Relaxed structures from a DFT study of Sc on Hf's site next to interstitial H in HfZrO4 (Pc); polar orthorhombic phase, Hf and Zr in alternate (001) planes

They can include metastable forms, forms that only their symmetry keeps from distorting, and reference structures, such as a clean host or a free molecule. Many lattices were held, and may come from another functional. Learned potentials proposed many of the starting structures, and made any amorphous part.

A supercell with the defect (1 H, 15 Hf, 64 O, 1 Sc and 16 Zr atoms, charge +1, net moment 1 μB), relaxed in r2SCAN:
97
Lattice="10.5309 0 -0.0159 -0.0154 5.0511 10.1562 5.2654 -10.1022 -0.008" pbc="T T T"
Hf 5.443 -8.924 0
Hf 8.087 -6.248 0.021
Hf 5.437 -3.877 -0.007
Hf 2.819 -1.172 0.007
Hf 8.083 -1.197 -0.007
O 11.95 -5.24 1.23
O 4.045 -4.865 1.233
O 6.688 -0.199 1.249
O 9.318 0.188 1.248
O 6.68 -5.244 1.254
O 9.321 -4.856 1.253
O 1.418 -0.191 1.26
O 4.058 0.196 1.263
O 5.953 -7.936 1.813
O 11.232 -7.938 1.805
O 8.594 -7.208 1.835
O 13.855 -7.212 1.782
O 5.944 -2.891 1.813
O 11.218 -2.882 1.794
O 8.581 -2.162 1.821
O 3.322 -2.147 1.827
Zr 5.1 -6.219 2.52
Zr 10.396 -6.216 2.51
Zr 7.736 -3.876 2.528
Zr 13.006 -3.862 2.505
Zr 5.111 -1.182 2.546
Zr 10.376 -1.189 2.523
Zr 2.468 1.179 2.53
Zr 7.753 1.171 2.476
O 6.498 -5.258 3.819
O 11.756 -5.201 3.77
O 9.13 -4.871 3.807
O 3.921 -4.78 3.766
O 1.218 -0.182 3.815
O 6.5 -0.153 3.812
O 3.848 0.203 3.82
O 9.105 0.2 3.808
O 12.415 -7.833 4.326
O 15.008 -7.266 4.333
O 7.168 -7.898 4.372
O 9.875 -7.253 4.368
O 7.172 -2.863 4.355
O 12.447 -2.86 4.356
O 9.812 -2.186 4.367
O 4.56 -2.147 4.4
Sc 13.374 -6.065 4.963
Hf 8.071 -1.182 5.048
Hf 8.071 -6.201 5.067
Hf 5.434 -3.874 5.066
Hf 10.714 -3.884 5.063
Hf 2.79 -1.169 5.069
Hf 5.405 1.123 5.102
Hf 10.688 1.17 5.058
O 11.959 -5.273 6.346
O 6.703 -5.232 6.332
O 9.315 -4.857 6.327
O 14.596 -4.868 6.322
O 6.643 -0.238 6.323
O 11.918 -0.182 6.32
O 4.02 0.191 6.34
O 9.271 0.227 6.336
O 5.94 -2.908 6.914
O 11.204 -2.896 6.886
O 3.292 -2.157 6.893
O 8.571 -2.141 6.887
O 5.953 2.13 6.922
O 11.146 2.181 6.877
O 3.3 2.883 6.883
O 8.492 2.92 6.984
H 7.726 3.497 7.165
Zr 10.338 -6.243 7.6
Zr 15.685 -6.184 7.618
Zr 12.995 -3.865 7.602
Zr 7.746 -3.849 7.615
Zr 5.066 -1.214 7.61
Zr 10.364 -1.188 7.604
Zr 7.681 1.042 7.649
Zr 2.445 1.184 7.62
O 11.757 -5.273 8.878
O 6.496 -5.228 8.893
O 9.122 -4.868 8.884
O 14.381 -4.873 8.874
O 6.476 -0.22 8.89
O 11.739 -0.187 8.873
O 3.838 0.19 8.879
O 9.112 0.164 8.901
O 12.431 -2.877 9.433
O 4.526 -2.195 9.436
O 9.803 -2.203 9.439
O 1.896 2.197 9.438
O 7.174 2.158 9.446
O 4.528 2.859 9.446
O 9.811 2.872 9.446
O 7.174 -2.872 9.459
Hf 10.699 -3.898 10.133
Hf 13.32 -1.17 10.125
Hf 10.689 1.178 10.138

A supercell with the defect (1 H, 15 Hf, 64 O, 1 Sc and 16 Zr atoms, charge +1, net moment 1 μB), relaxed in HSE06:
97
Lattice="10.5309 0 -0.0159 -0.0154 5.0511 10.1562 5.2654 -10.1022 -0.008" pbc="T T T"
Hf 5.447 -8.918 0.01
Hf 10.707 -8.944 -0.012
Hf 8.086 -6.254 0.03
Hf 13.335 -6.228 -0.018
Hf 5.433 -3.876 0.006
Hf 10.703 -3.869 -0.01
Hf 2.82 -1.179 0.018
Hf 8.083 -1.21 -0.006
O 11.959 -5.229 1.236
O 4.055 -4.883 1.243
O 6.699 -0.196 1.247
O 6.693 -5.234 1.26
O 9.33 -4.866 1.257
O 1.429 -0.181 1.267
O 4.071 0.182 1.275
O 9.326 0.176 1.251
O 5.965 -7.922 1.801
O 11.251 -7.926 1.805
O 8.61 -7.226 1.82
O 13.868 -7.232 1.771
O 5.955 -2.877 1.804
O 11.229 -2.868 1.785
O 3.336 -2.165 1.815
O 8.593 -2.177 1.806
Zr 5.098 -6.226 2.544
Zr 10.391 -6.217 2.518
Zr 7.733 -3.876 2.534
Zr 13.003 -3.861 2.509
Zr 10.372 -1.194 2.535
Zr 2.462 1.182 2.545
Zr 7.757 1.154 2.451
Zr 5.108 -1.187 2.562
O 6.499 -5.241 3.82
O 11.762 -5.206 3.775
O 9.126 -4.881 3.808
O 3.922 -4.77 3.767
O 1.194 -0.166 3.818
O 6.479 -0.121 3.811
O 3.824 0.185 3.829
O 9.079 0.201 3.807
O 12.408 -7.821 4.328
O 15.01 -7.253 4.323
O 12.435 -2.853 4.337
O 7.163 -2.841 4.333
O 7.173 -7.894 4.357
O 9.893 -7.258 4.351
O 9.803 -2.193 4.353
O 4.553 -2.15 4.394
Sc 13.408 -6.035 4.981
Hf 8.077 -6.213 5.074
Hf 5.445 -3.864 5.073
Hf 10.715 -3.883 5.071
Hf 2.776 -1.178 5.082
Hf 8.069 -1.18 5.056
Hf 5.367 1.12 5.119
Hf 10.684 1.201 5.06
O 6.722 -5.22 6.339
O 9.332 -4.871 6.334
O 14.617 -4.873 6.328
O 6.645 -0.227 6.325
O 11.923 -0.167 6.328
O 9.276 0.226 6.34
O 11.977 -5.255 6.356
O 4.019 0.173 6.353
O 5.955 -2.892 6.903
O 11.214 -2.875 6.87
O 3.3 -2.176 6.883
O 8.581 -2.152 6.871
O 5.961 2.14 6.91
O 0.628 2.2 6.883
O 3.316 2.86 6.867
O 8.498 2.91 6.974
H 7.737 3.484 7.163
Zr 10.34 -6.249 7.609
Zr 15.687 -6.183 7.628
Zr 12.986 -3.861 7.618
Zr 7.747 -3.846 7.624
Zr 5.06 -1.223 7.62
Zr 10.357 -1.183 7.606
Zr 2.439 1.184 7.631
Zr 7.673 1.04 7.656
O 11.737 -5.26 8.881
O 6.483 -5.216 8.895
O 9.107 -4.881 8.889
O 14.365 -4.889 8.873
O 6.457 -0.209 8.89
O 11.721 -0.175 8.876
O 3.82 0.174 8.884
O 9.093 0.15 8.9
O 7.165 -2.861 9.444
O 12.42 -2.87 9.427
O 4.515 -2.211 9.42
O 9.793 -2.215 9.42
O 1.887 2.207 9.426
O 7.163 2.165 9.429
O 4.519 2.846 9.432
O 9.804 2.861 9.43

A supercell with the defect (1 H, 15 Hf, 64 O, 1 Sc and 16 Zr atoms, charge +1, net moment 1 μB), relaxed in PBEsol:
97
Lattice="10.5309 0 -0.0159 -0.0154 5.0511 10.1562 5.2654 -10.1022 -0.008" pbc="T T T"
Hf 5.439 -8.924 0.002
Hf 8.088 -6.245 0.02
Hf 5.44 -3.876 -0.007
Hf 10.707 -3.874 -0.015
Hf 2.818 -1.171 0.004
Hf 8.084 -1.184 0
O 11.954 -5.236 1.242
O 4.049 -4.863 1.24
O 6.684 -5.239 1.263
O 9.326 -4.86 1.264
O 1.42 -0.189 1.267
O 6.69 -0.189 1.266
O 4.057 0.195 1.265
O 9.322 0.189 1.261
O 5.964 -7.929 1.806
O 11.227 -7.929 1.788
O 8.597 -7.213 1.828
O 13.861 -7.212 1.787
O 5.952 -2.883 1.808
O 11.226 -2.875 1.789
O 3.328 -2.156 1.818
O 8.59 -2.168 1.819
Zr 5.103 -6.215 2.515
Zr 10.391 -6.219 2.518
Zr 7.735 -3.873 2.531
Zr 13.005 -3.865 2.514
Zr 5.109 -1.177 2.54
Zr 10.374 -1.182 2.523
Zr 2.471 1.176 2.523
Zr 7.738 1.192 2.521
O 6.493 -5.258 3.823
O 11.744 -5.201 3.778
O 9.126 -4.859 3.811
O 3.907 -4.804 3.772
O 1.228 -0.185 3.817
O 6.499 -0.183 3.819
O 3.856 0.209 3.817
O 9.116 0.189 3.815
O 12.416 -7.873 4.318
O 15.045 -7.269 4.317
O 7.158 -7.896 4.363
O 9.815 -7.248 4.362
O 7.171 -2.872 4.356
O 12.446 -2.858 4.352
O 4.554 -2.159 4.382
O 9.813 -2.187 4.362
Sc 13.348 -6.127 4.94
Hf 8.07 -6.191 5.068
Hf 5.422 -3.884 5.069
Hf 10.715 -3.881 5.062
Hf 2.804 -1.163 5.066
Hf 8.07 -1.186 5.052
Hf 5.441 1.154 5.083
Hf 10.686 1.152 5.06
O 6.693 -5.229 6.344
O 9.312 -4.855 6.333
O 14.588 -4.878 6.328
O 6.645 -0.235 6.334
O 11.921 -0.185 6.328
O 4.027 0.199 6.34
O 9.274 0.22 6.349
O 11.961 -5.291 6.354
O 5.94 -2.899 6.908
O 11.212 -2.898 6.884
O 3.302 -2.162 6.885
O 8.578 -2.148 6.888
O 5.957 2.14 6.918
O 11.148 2.182 6.873
O 3.297 2.886 6.889
O 8.491 2.919 6.989
H 7.711 3.518 7.143
Zr 10.333 -6.237 7.601
Zr 15.677 -6.185 7.615
Zr 12.998 -3.871 7.591
Zr 7.735 -3.849 7.613
Zr 5.063 -1.2 7.602
Zr 10.364 -1.19 7.606
Zr 7.68 1.045 7.647
Zr 2.447 1.182 7.613
O 11.757 -5.273 8.884
O 6.49 -5.229 8.898
O 9.118 -4.865 8.887
O 14.378 -4.866 8.881
O 6.473 -0.215 8.895
O 11.738 -0.187 8.879
O 3.835 0.192 8.882
O 9.11 0.167 8.906
O 12.433 -2.873 9.419
O 4.527 -2.188 9.434
O 9.803 -2.201 9.431
O 1.895 2.197 9.428
O 7.174 2.164 9.442
O 4.527 2.861 9.44
O 9.811 2.875 9.444
O 7.174 -2.87 9.451
Hf 10.707 -3.898 10.134
Hf 13.32 -1.167 10.127

A supercell with the defect (1 H, 15 Hf, 64 O, 1 Sc and 16 Zr atoms, charge +1, net moment 1 μB), relaxed in RPBE:
97
Lattice="10.5309 0 -0.0159 -0.0154 5.0511 10.1562 5.2654 -10.1022 -0.008" pbc="T T T"
Hf 8.087 -6.244 0.011
Hf 8.083 -1.186 -0.008
O 11.937 -5.251 1.228
O 4.03 -4.847 1.229
O 9.305 0.203 1.249
O 6.667 -5.253 1.251
O 9.308 -4.844 1.252
O 1.403 -0.203 1.255
O 6.673 -0.204 1.253
O 4.041 0.209 1.254
O 5.944 -7.946 1.829
O 11.211 -7.945 1.813
O 13.843 -7.195 1.808
O 5.934 -2.898 1.831
O 11.207 -2.891 1.812
O 8.571 -2.151 1.844
O 3.309 -2.137 1.843
O 8.578 -7.195 1.853
Zr 5.099 -6.212 2.502
Zr 10.39 -6.214 2.504
Zr 7.731 -3.877 2.52
Zr 13.003 -3.867 2.501
Zr 5.106 -1.174 2.53
Zr 10.372 -1.18 2.512
Zr 2.468 1.173 2.51
Zr 7.738 1.188 2.502
O 6.501 -5.275 3.809
O 11.754 -5.216 3.763
O 3.916 -4.789 3.76
O 9.136 -4.845 3.798
O 1.238 -0.199 3.803
O 6.512 -0.191 3.804
O 3.866 0.225 3.805
O 9.125 0.207 3.8
O 12.441 -7.883 4.34
O 15.056 -7.25 4.341
O 7.175 -7.915 4.384
O 9.843 -7.229 4.384
O 7.191 -2.894 4.378
O 12.467 -2.881 4.375
O 9.834 -2.164 4.384
O 4.575 -2.136 4.405
Sc 13.347 -6.115 4.939
Hf 8.071 -1.186 5.04
Hf 8.072 -6.19 5.058
Hf 5.422 -3.884 5.06
Hf 10.715 -3.884 5.052
Hf 2.803 -1.163 5.056
Hf 5.439 1.148 5.076
Hf 10.687 1.148 5.052
O 11.944 -5.298 6.334
O 6.681 -5.243 6.331
O 14.573 -4.87 6.317
O 9.298 -4.841 6.322
O 6.633 -0.25 6.322
O 11.908 -0.199 6.316
O 4.014 0.212 6.329
O 9.261 0.231 6.336
O 5.923 -2.919 6.934
O 11.194 -2.915 6.909
O 3.285 -2.146 6.908
O 8.56 -2.131 6.911
O 5.948 2.126 6.939
O 11.136 2.166 6.895
O 3.284 2.9 6.908
O 8.488 2.921 7
H 7.717 3.506 7.17
Zr 10.335 -6.235 7.587
Zr 15.68 -6.184 7.606
Zr 7.736 -3.852 7.604
Zr 12.997 -3.876 7.579
Zr 5.064 -1.201 7.593
Zr 10.364 -1.19 7.596
Zr 7.682 1.037 7.638
Zr 2.447 1.18 7.603
O 11.773 -5.291 8.866
O 6.504 -5.245 8.884
O 9.133 -4.85 8.872
O 14.391 -4.853 8.866
O 6.488 -0.236 8.883
O 11.752 -0.203 8.864
O 3.851 0.207 8.867
O 9.126 0.181 8.892
O 12.453 -2.895 9.44
O 1.916 2.175 9.449
O 7.194 -2.894 9.474
O 4.547 -2.167 9.454
O 9.823 -2.18 9.454
O 7.195 2.14 9.463
O 4.549 2.883 9.459
O 9.829 2.895 9.463
Hf 5.423 -3.875 10.147
Hf 10.706 -3.9 10.122
Hf 13.32 -1.167 10.114
Hf 5.423 1.175 10.138
Hf 10.692 1.176 10.13
Hf 2.803 3.88 10.15
